Relaxed structures: In0.9375Ga0.0625As0.9375Sb0.0625/In0.625Al0.1875Ga0.1875As0.75Sb0.25 on InAs(001)

Each layer is strained to the substrate's lattice, and an alloy is one quasirandom cell.

Bulk In0.625Al0.1875Ga0.1875As0.75Sb0.25, strained in its (001) plane (3 Al, 12 As, 3 Ga, 10 In and 4 Sb atoms), relaxed in r2SCAN+rVV10:
32
Lattice="8.6069 0 0 0 8.6069 0 0 0 11.9547" pbc="T T T"
In 4.207 4.35 0.661
In 0.105 4.384 0.699
Ga 4.276 8.549 0.747
In 0.018 8.537 0.773
As 2.266 8.508 2.19
As 6.335 8.52 2.187
As 2.189 4.395 2.306
Sb 6.426 4.381 2.303
Al 2.279 6.491 3.603
In 2.192 2.109 3.684
Ga 6.304 6.586 3.719
In 6.409 2.021 3.817
Sb 0.021 6.497 5.003
As 4.242 6.57 5.129
As 0.047 2.137 5.22
As 4.245 2.041 5.339
In 0.112 0.025 6.749
In 0.094 4.298 6.725
In 4.215 4.363 6.655
Ga 4.191 8.55 6.67
As 2.268 8.503 8.225
Sb 6.352 8.523 8.204
As 2.184 4.395 8.338
Sb 6.431 4.38 8.33
In 2.205 2.098 9.715
Al 2.191 6.497 9.687
In 6.419 2.106 9.902
Al 6.431 6.496 9.875
As 0.053 6.496 11.037
As 4.261 6.569 11.145
As 0.059 2.13 11.271
As 4.254 2.028 11.367

A superlattice of the two layers (4 Al, 41 As, 6 Ga, 38 In and 7 Sb atoms), relaxed in r2SCAN:
96
Lattice="8.6069 0 0 0 8.6069 0 0 0 36.2057" pbc="T T T"
In 4.31 4.347 0.682
In 8.592 4.265 0.731
In 4.28 8.574 0.743
In 0.02 0.045 0.9
As 2.166 4.318 2.226
As 6.433 4.314 2.242
As 6.399 8.604 2.319
As 2.206 8.603 2.36
In 2.213 2.203 3.799
In 6.387 2.185 3.793
In 2.174 6.413 3.828
In 6.428 6.429 3.817
As 8.602 2.159 5.217
As 8.602 6.452 5.298
As 4.302 2.257 5.413
As 4.304 6.348 5.402
In 8.606 0.037 6.762
Ga 4.304 4.305 6.827
In 8.604 4.271 6.768
In 4.3 8.601 6.827
As 2.229 4.282 8.214
As 6.375 4.282 8.213
As 2.124 0.021 8.311
As 6.479 0.022 8.31
In 2.081 6.426 9.749
In 6.522 6.424 9.745
In 2.166 2.181 9.829
In 6.439 2.183 9.827
As 8.604 2.193 11.341
As 8.603 6.41 11.35
As 4.304 2.163 11.376
Sb 4.304 6.447 11.396
In 8.594 0.005 12.821
In 0.003 4.293 12.946
In 4.316 0.101 12.985
In 4.3 4.205 13.017
As 2.105 0.027 14.399
As 6.503 0.028 14.442
As 2.141 4.271 14.519
As 6.465 4.271 14.51
In 2.167 6.504 15.94
In 2.117 2.094 16.017
In 6.488 2.123 16.043
In 6.443 6.477 15.961
As 4.293 2.011 17.525
As 0.011 6.463 17.45
As 4.297 6.573 17.502
As 0.011 2.14 17.588
In 4.235 4.294 18.872
In 0.08 4.355 19.019
Ga 4.304 8.592 18.976
In 8.597 8.551 19.047
As 2.278 8.531 20.417
As 2.221 4.381 20.54
As 6.324 8.542 20.466
Sb 6.396 4.365 20.594
Al 2.294 6.497 21.825
In 2.199 2.11 21.945
Ga 6.289 6.591 21.975
In 6.406 2.018 22.116
Sb 0.029 6.499 23.234
As 4.233 6.574 23.388
As 0.057 2.138 23.489
As 4.237 2.041 23.618
In 4.214 4.37 24.921
Ga 4.188 8.549 24.936
In 0.12 0.016 25.004
In 0.094 4.311 24.978
As 2.271 8.501 26.488
Sb 6.354 8.518 26.463
As 2.181 4.399 26.597
Sb 6.434 4.379 26.595
Al 2.195 6.497 27.943
In 2.206 2.1 27.972
Al 6.425 6.497 28.139
In 6.414 2.099 28.168
As 0.058 6.507 29.28
As 4.253 6.564 29.413
As 0.064 2.12 29.525
As 4.246 2.033 29.641
In 0.121 4.391 30.872
In 4.198 4.354 30.906
In 0.032 8.53 30.99
Ga 4.258 8.544 30.972
As 2.261 8.502 32.446
As 6.338 8.506 32.38
As 2.157 4.404 32.535
Sb 6.465 4.392 32.482
In 2.163 2.123 33.926
Al 2.261 6.481 33.868
Ga 6.337 6.578 33.915
In 6.442 2.025 33.966
As 4.285 6.488 35.311
Sb 8.605 6.531 35.304
As 0.009 2.092 35.463
As 4.292 2.132 35.467
